Relaxed structures from a DFT study of the midpoint of the slip by 1/6[11-2] on (111) in a random fcc Ag0.917Mg0.083 alloy

They can include metastable forms and reference structures, such as a clean host or a free molecule. Learned potentials proposed many of the starting structures, and made any amorphous part.

The alloy (Ag66Mg6), relaxed in r2SCAN with the slip held at 50% of its length:
72
Lattice="8.719 -5.0339 0 0 10.0678 0 0.7266 0.4195 14.2898" pbc="T T T"
Ag 5.804 -1.676 1.208
Ag 8.7 -1.677 1.21
Ag 1.451 0.847 1.222
Ag 4.364 0.848 1.22
Ag 7.265 0.842 1.2
Mg 2.901 3.355 1.202
Ag 5.816 3.351 1.195
Ag 8.729 3.358 1.206
Ag 1.452 5.869 1.195
Ag 4.359 5.863 1.197
Ag 7.261 5.868 1.207
Ag 2.911 8.389 1.212
Ag 8.709 -3.347 3.58
Ag 4.357 -0.826 3.585
Ag 7.252 -0.833 3.581
Ag 2.905 1.696 3.582
Ag 5.819 1.686 3.579
Ag 8.723 1.683 3.578
Ag 1.444 4.199 3.56
Ag 4.368 4.195 3.56
Ag 7.272 4.2 3.577
Ag 2.908 6.726 3.553
Mg 5.804 6.711 3.587
Ag 1.456 9.244 3.58
Ag 8.727 0.012 5.945
Ag 7.266 2.523 5.949
Ag 5.812 5.043 5.949
Mg 2.914 5.103 5.859
Ag 1.452 7.578 5.942
Ag 4.361 7.577 5.946
Ag 7.266 -2.504 5.95
Ag 2.902 0.024 5.961
Ag 5.812 0.015 5.952
Ag 1.467 2.549 5.954
Ag 4.354 2.54 5.954
Ag 8.717 5.053 5.952
Ag 5.815 -1.677 8.32
Ag 8.732 -1.678 8.315
Ag 1.462 0.845 8.341
Ag 4.35 0.843 8.337
Ag 7.267 0.835 8.312
Mg 2.914 3.355 8.325
Ag 5.808 3.356 8.315
Ag 8.715 3.352 8.314
Ag 1.463 5.867 8.298
Ag 4.353 5.87 8.3
Ag 7.266 5.875 8.32
Ag 2.907 8.393 8.327
Ag 8.724 -3.369 10.687
Ag 4.368 -0.854 10.71
Ag 7.272 -0.853 10.683
Ag 5.813 1.668 10.677
Ag 8.712 1.652 10.69
Ag 1.47 4.163 10.688
Ag 4.356 4.177 10.677
Ag 7.266 4.184 10.684
Ag 2.904 6.691 10.678
Ag 5.813 6.698 10.685
Ag 1.443 9.195 10.687
Mg 2.908 1.606 10.791
Ag 5.088 -2.115 13.131
Ag 7.975 -2.104 13.122
Ag 0.737 0.418 13.12
Mg 6.538 0.419 13.107
Ag 2.163 2.937 13.147
Ag 5.078 2.923 13.118
Ag 8 2.935 13.122
Ag 0.722 5.448 13.127
Ag 3.631 5.441 13.118
Ag 6.538 5.44 13.119
Ag 2.186 7.96 13.12
Ag 3.642 0.404 13.17

The alloy (Ag66Mg6), relaxed in r2SCAN with the slip held at 50% of its length:
72
Lattice="8.7191 -5.034 0 0 10.0679 0 -0.7266 0.4195 14.2933" pbc="T T T"
Ag 7.996 -1.259 1.342
Ag 5.087 -1.248 1.334
Ag 0.721 1.247 1.336
Ag 6.538 1.271 1.309
Ag 2.185 3.766 1.333
Mg 7.977 3.787 1.327
Ag 0.725 6.291 1.345
Ag 3.626 6.305 1.344
Ag 6.531 -3.759 1.351
Ag 3.628 1.247 1.364
Ag 5.078 3.794 1.369
Ag 2.175 8.805 1.352
Ag 5.085 -2.928 3.716
Mg 7.997 -2.948 3.708
Ag 3.636 -0.422 3.725
Ag 6.553 -0.427 3.702
Ag 2.178 2.093 3.709
Ag 5.103 2.091 3.697
Ag 7.999 2.09 3.7
Ag 0.739 4.599 3.713
Ag 3.628 4.621 3.715
Ag 6.542 4.618 3.719
Ag 2.178 7.13 3.72
Ag 0.721 9.644 3.711
Mg 3.684 2.911 6.016
Ag 7.997 -4.615 6.088
Ag 6.55 -2.102 6.082
Ag 2.18 0.419 6.08
Ag 5.099 0.409 6.069
Ag 8.011 0.404 6.074
Ag 0.756 2.932 6.105
Ag 6.558 2.929 6.072
Ag 2.2 5.43 6.106
Ag 5.091 5.457 6.081
Ag 0.731 7.962 6.085
Ag 3.632 7.969 6.091
Ag 3.617 1.271 8.427
Ag 6.541 1.258 8.43
Ag 5.07 3.784 8.428
Ag 6.541 -3.768 8.456
Ag 5.081 -1.252 8.455
Ag 7.995 -1.258 8.458
Ag 0.728 1.258 8.464
Mg 2.161 3.79 8.541
Ag 7.987 3.775 8.455
Ag 0.729 6.29 8.455
Ag 3.636 6.292 8.466
Ag 2.174 8.806 8.453
Mg 5.103 2.083 10.744
Ag 5.089 -2.936 10.83
Ag 7.999 -2.935 10.82
Ag 3.627 -0.422 10.82
Ag 6.539 -0.421 10.817
Ag 7.994 2.096 10.813
Ag 0.726 4.617 10.847
Ag 6.538 4.617 10.815
Ag 2.18 7.128 10.829
Ag 0.727 9.644 10.825
Ag 2.199 2.09 10.858
Ag 3.65 4.601 10.861
Ag 7.991 -4.612 13.187
Ag 6.529 -2.094 13.196
Ag 2.178 0.425 13.213
Ag 5.066 0.436 13.163
Ag 7.97 0.433 13.197
Ag 0.702 2.945 13.198
Ag 6.517 2.937 13.16
Ag 5.09 5.444 13.215
Ag 2.166 5.473 13.207
Ag 0.712 7.982 13.202
Ag 3.631 7.969 13.194
Mg 3.587 2.963 13.288

The alloy (Ag66Mg6), relaxed in r2SCAN with the slip held at 50% of its length:
72
Lattice="8.7191 -5.034 0 0 10.0679 0 0 -0.839 14.292" pbc="T T T"
Ag 7.257 0.85 1.243
Ag 7.267 -4.187 1.26
Ag 2.899 -1.684 1.263
Ag 5.808 -1.676 1.256
Ag 8.714 -1.673 1.275
Ag 1.451 0.845 1.255
Ag 4.358 0.834 1.264
Ag 2.897 3.366 1.278
Ag 5.816 3.361 1.271
Mg 8.716 3.362 1.266
Ag 1.448 5.879 1.26
Ag 4.357 5.87 1.261
Ag 4.362 -1.675 3.699
Ag 7.271 -1.685 3.701
Mg 0.003 0.833 3.694
Ag 2.903 0.834 3.689
Ag 5.822 0.829 3.682
Ag 1.462 3.345 3.717
Ag 4.361 3.361 3.697
Ag 7.268 3.35 3.705
Ag 0.005 5.868 3.685
Ag 2.911 5.871 3.704
Ag 5.82 5.879 3.697
Ag 1.452 8.382 3.7
Mg 4.407 1.657 5.998
Ag 7.278 -3.36 6.071
Ag 2.907 -0.84 6.067
Ag 5.821 -0.848 6.06
Ag 1.483 1.672 6.094
Ag 7.283 1.666 6.06
Ag 0.017 4.183 6.062
Ag 2.929 4.171 6.092
Ag 5.819 4.199 6.066
Ag 1.46 6.7 6.074
Ag 4.361 6.713 6.072
Ag 0.005 9.225 6.069
Ag 5.808 -2.51 8.442
Ag 1.453 -0.002 8.448
Ag 4.343 0.015 8.413
Ag 7.267 -0.003 8.419
Ag 0.001 2.518 8.446
Ag 5.798 2.525 8.412
Ag 8.713 2.515 8.441
Ag 1.454 5.031 8.443
Ag 4.365 5.035 8.446
Ag 7.27 5.04 8.44
Ag 2.901 7.549 8.44
Mg 2.887 2.532 8.523
Mg 5.832 0.824 10.729
Ag 4.355 -1.679 10.806
Ag 7.266 -1.675 10.81
Ag 0.006 0.841 10.811
Ag 2.921 0.831 10.84
Ag 8.718 0.838 10.806
Ag 4.376 3.34 10.839
Ag 1.452 3.359 10.833
Ag 7.266 3.358 10.804
Ag 2.911 5.866 10.81
Ag 5.818 5.875 10.812
Ag 1.449 8.384 10.812
Ag 7.259 -3.344 13.178
Ag 2.9 -0.843 13.186
Ag 5.79 -0.816 13.16
Ag 8.702 -0.827 13.19
Ag 1.436 1.69 13.192
Ag 7.237 1.684 13.158
Ag 2.898 4.203 13.192
Ag 5.812 4.196 13.186
Ag 8.714 4.199 13.183
Ag 1.441 6.716 13.182
Ag 4.358 6.711 13.18
Mg 4.312 1.699 13.254

The alloy (Ag66Mg6), relaxed in r2SCAN with the slip held at 50% of its length:
72
Lattice="8.7191 -5.034 0 0 10.0679 0 0.7266 0.4195 14.2884" pbc="T T T"
Ag 5.813 -1.677 1.242
Ag 4.358 0.833 1.249
Ag 7.262 0.848 1.23
Ag 4.352 5.874 1.242
Ag 8.713 -1.674 1.251
Ag 1.457 0.841 1.255
Ag 2.889 3.361 1.266
Ag 5.807 3.361 1.254
Mg 8.719 3.369 1.259
Ag 1.442 5.883 1.254
Ag 7.27 5.876 1.256
Ag 2.906 8.385 1.252
Mg 8.723 -3.367 3.626
Ag 7.277 -0.854 3.61
Ag 4.369 -0.845 3.621
Ag 2.926 1.683 3.625
Ag 5.826 1.663 3.593
Ag 8.72 1.673 3.618
Ag 1.449 4.189 3.629
Ag 4.355 4.205 3.614
Ag 7.261 4.188 3.627
Ag 2.903 6.712 3.625
Ag 5.808 6.713 3.613
Ag 1.463 9.235 3.628
Ag 6.545 0.412 6.036
Mg 5.137 2.915 5.972
Ag 5.089 -2.102 6.059
Ag 8 -2.095 6.056
Ag 0.73 0.414 6.064
Ag 3.633 0.408 6.053
Ag 2.2 2.93 6.074
Ag 8.015 2.93 6.052
Ag 0.745 5.445 6.058
Ag 3.654 5.425 6.072
Ag 6.552 5.465 6.051
Ag 2.19 7.958 6.065
Ag 7.997 -3.767 8.43
Ag 3.629 -1.263 8.429
Ag 6.533 -1.25 8.43
Ag 2.183 1.257 8.433
Ag 5.071 1.273 8.393
Ag 7.993 1.255 8.404
Ag 0.728 3.777 8.433
Ag 6.522 3.784 8.393
Ag 2.181 6.291 8.434
Ag 5.09 6.292 8.431
Ag 0.723 8.807 8.433
Mg 3.609 3.79 8.495
Mg 6.561 2.081 10.711
Ag 6.543 -2.934 10.799
Ag 2.176 -0.424 10.798
Ag 5.081 -0.42 10.79
Ag 7.993 -0.418 10.793
Ag 0.733 2.099 10.795
Ag 3.649 2.091 10.821
Ag 2.18 4.616 10.818
Ag 5.101 4.6 10.82
Ag 7.989 4.616 10.789
Ag 0.724 7.131 10.794
Ag 3.638 7.124 10.797
Ag 6.518 0.443 13.144
Ag 7.963 2.943 13.148
Ag 5.085 -2.096 13.164
Ag 7.986 -2.088 13.164
Ag 0.722 0.422 13.169
Ag 3.627 0.416 13.172
Ag 2.162 2.943 13.176
Mg 5.037 2.96 13.235
Ag 0.711 5.468 13.168
Ag 3.623 5.461 13.18
Ag 6.538 5.455 13.174
Ag 2.169 7.976 13.17

The alloy (Ag66Mg6), relaxed in r2SCAN with the slip held at 50% of its length:
72
Lattice="8.7191 -5.034 0 0 10.0679 0 -0.7266 0.4195 14.2858" pbc="T T T"
Ag 7.268 -4.192 1.237
Ag 5.812 -1.677 1.23
Ag 1.455 0.842 1.232
Ag 4.361 0.836 1.243
Ag 7.258 0.851 1.228
Ag -0.006 3.363 1.24
Ag 5.81 3.359 1.247
Ag 1.441 5.88 1.239
Ag 4.354 5.87 1.234
Mg -0.003 8.403 1.238
Ag 2.906 8.386 1.235
Ag 2.893 3.361 1.256
Ag 5.813 -3.352 3.599
Ag 4.365 -0.843 3.603
Ag 7.276 -0.846 3.6
Mg 0.002 1.666 3.601
Ag 2.914 1.674 3.61
Ag 5.819 1.678 3.612
Ag 1.456 4.185 3.625
Ag 4.361 4.195 3.614
Ag 7.271 4.196 3.608
Ag 0.005 6.705 3.601
Ag 2.907 6.711 3.603
Ag 1.453 9.226 3.6
Ag 4.365 -2.52 5.976
Ag 7.276 -2.523 5.972
Ag 0.013 -0.007 5.98
Ag 2.915 -0.009 5.967
Ag 5.822 -0.011 5.956
Ag 1.474 2.5 5.991
Mg 4.388 2.506 5.979
Ag 7.286 2.512 5.964
Ag 0.014 5.019 5.99
Ag 2.926 5.025 5.99
Ag 5.827 5.038 5.969
Ag 1.463 7.54 5.976
Ag 6.539 -3.765 8.415
Ag 7.995 -1.262 8.422
Ag 5.082 -1.249 8.409
Ag 0.721 1.257 8.422
Ag 3.61 1.261 8.394
Ag 6.541 1.256 8.382
Mg 2.181 3.778 8.432
Ag 5.077 3.794 8.395
Ag 7.98 3.775 8.414
Ag 0.73 6.292 8.418
Ag 3.634 6.299 8.42
Ag 2.169 8.808 8.411
Mg 5.11 2.08 10.692
Ag 5.09 -2.933 10.785
Ag 7.996 -2.934 10.783
Ag 3.628 -0.422 10.779
Ag 6.54 -0.418 10.779
Ag 2.193 2.094 10.803
Ag 7.991 2.097 10.776
Ag 0.734 4.612 10.785
Ag 3.644 4.6 10.804
Ag 6.538 4.618 10.781
Ag 2.184 7.126 10.785
Ag 0.723 9.643 10.782
Ag 7.988 -4.612 13.15
Ag 6.532 -2.09 13.149
Ag 5.066 0.444 13.13
Ag 7.977 0.434 13.149
Ag 6.509 2.942 13.131
Ag 3.632 -2.098 13.151
Ag 2.175 0.419 13.155
Ag 0.709 2.947 13.157
Mg 3.584 2.96 13.216
Ag 2.167 5.461 13.163
Ag 5.082 5.452 13.157
Ag 0.716 7.977 13.153

The alloy (Ag66Mg6), relaxed in r2SCAN with the slip held at 50% of its length:
72
Lattice="8.7191 -5.034 0 0 10.0679 0 0 -0.839 14.2917" pbc="T T T"
Ag 7.268 -4.192 1.222
Ag 2.905 -1.681 1.218
Ag 5.812 -1.677 1.217
Ag 8.715 -1.67 1.226
Ag 1.453 0.838 1.214
Ag 4.359 0.834 1.219
Ag 7.259 0.85 1.207
Ag 2.894 3.36 1.233
Ag 5.809 3.36 1.226
Mg 8.715 3.366 1.223
Ag 1.444 5.883 1.225
Ag 4.356 5.874 1.217
Ag 5.814 -3.353 3.592
Ag 1.451 -0.842 3.589
Ag 4.363 -0.84 3.593
Ag 7.275 -0.849 3.586
Mg 0.004 1.668 3.588
Ag 2.91 1.674 3.584
Ag 5.825 1.674 3.577
Ag 1.46 4.184 3.604
Ag 4.36 4.2 3.591
Ag 7.267 4.196 3.597
Ag 0.004 6.704 3.584
Ag 2.907 6.711 3.594
Ag 5.824 -0.008 5.946
Mg 4.408 2.497 5.9
Ag 4.363 -2.517 5.963
Ag 7.276 -2.524 5.963
Ag 0.004 -0.001 5.963
Ag 2.906 0 5.953
Ag 1.485 2.512 5.986
Ag 7.283 2.511 5.952
Ag 0.018 5.015 5.956
Ag 2.927 5.013 5.983
Ag 5.818 5.03 5.968
Ag 1.459 7.544 5.959
Ag 7.265 -4.198 8.337
Ag 2.905 -1.678 8.327
Ag 5.813 -1.664 8.339
Ag 1.449 0.835 8.335
Ag 7.275 0.841 8.297
Ag 4.339 0.851 8.294
Ag 5.791 3.343 8.328
Ag 0.004 3.352 8.349
Ag 8.716 3.357 8.334
Ag 1.456 5.882 8.325
Ag 4.368 5.877 8.334
Mg 2.88 3.38 8.427
Mg 5.839 0.815 10.675
Ag 4.351 -1.682 10.768
Ag 7.264 -1.687 10.777
Ag 0.003 0.838 10.769
Ag 8.715 0.843 10.753
Ag 2.928 0.852 10.774
Ag 4.38 3.344 10.808
Ag 1.444 3.354 10.805
Ag 7.27 3.36 10.767
Ag 2.906 5.859 10.763
Ag 5.814 5.873 10.775
Ag 1.454 8.393 10.765
Ag 7.26 -3.349 13.143
Ag 2.901 -0.835 13.134
Ag 5.793 -0.818 13.119
Ag 8.701 -0.82 13.146
Ag 7.235 1.683 13.116
Ag 5.813 4.195 13.149
Ag 8.715 4.196 13.139
Ag 1.443 6.719 13.139
Ag 4.356 6.712 13.139
Ag 1.436 1.684 13.15
Mg 4.311 1.698 13.202
Ag 2.895 4.203 13.156

The alloy (Ag66Mg6), relaxed in r2SCAN with the slip held at 50% of its length:
72
Lattice="8.7191 -5.034 0 0 10.0679 0 0.7266 0.4195 14.2916" pbc="T T T"
Ag 5.812 -1.678 1.203
Ag 8.713 -1.672 1.21
Ag 1.452 0.837 1.199
Ag 4.361 0.835 1.209
Ag 7.262 0.847 1.194
Ag 2.892 3.363 1.223
Ag 5.81 3.365 1.214
Mg 8.714 3.365 1.202
Ag 1.443 5.883 1.215
Ag 4.354 5.874 1.203
Ag 7.267 5.878 1.205
Ag 2.906 8.385 1.208
Mg 8.723 -3.366 3.572
Ag 4.364 -0.84 3.579
Ag 7.275 -0.848 3.571
Ag 2.909 1.672 3.568
Ag 5.827 1.674 3.561
Ag 8.725 1.672 3.574
Ag 1.457 4.184 3.591
Ag 4.36 4.199 3.575
Ag 7.269 4.196 3.581
Ag 2.907 6.71 3.581
Ag 5.813 6.716 3.575
Ag 1.451 9.224 3.573
Ag 7.276 -2.522 5.944
Ag 2.908 -0.001 5.942
Ag 5.822 -0.009 5.933
Ag 8.736 -0.016 5.945
Mg 4.408 2.494 5.883
Ag 7.283 2.51 5.94
Ag 5.818 5.037 5.945
Ag 4.361 7.551 5.949
Ag 1.485 2.512 5.969
Ag 2.928 5.011 5.968
Ag 8.725 5.032 5.953
Ag 1.458 7.541 5.951
Ag 5.809 -1.671 8.317
Ag 8.721 -1.68 8.321
Ag 1.457 0.839 8.328
Ag 4.343 0.85 8.293
Ag 7.267 0.837 8.293
Ag 5.796 3.363 8.294
Ag 8.712 3.354 8.322
Ag 1.453 5.872 8.321
Ag 4.364 5.875 8.323
Ag 7.27 5.879 8.318
Ag 2.9 8.385 8.314
Mg 2.887 3.376 8.404
Mg 5.825 1.649 10.605
Ag 8.725 -3.353 10.687
Ag 4.353 -0.847 10.682
Ag 7.266 -0.836 10.682
Ag 2.92 1.678 10.711
Ag 8.716 1.677 10.685
Ag 1.448 4.199 10.71
Ag 4.388 4.19 10.727
Ag 7.263 4.194 10.684
Ag 2.91 6.702 10.688
Ag 5.821 6.719 10.688
Ag 1.453 9.225 10.688
Ag 5.083 -2.097 13.123
Ag 7.985 -2.087 13.121
Ag 0.72 0.42 13.121
Ag 3.636 0.418 13.129
Ag 6.513 0.439 13.1
Ag 2.163 2.944 13.137
Ag 7.964 2.937 13.118
Ag 0.713 5.468 13.133
Ag 3.616 5.461 13.14
Ag 6.531 5.457 13.125
Ag 2.17 7.977 13.126
Mg 5.047 2.966 13.206
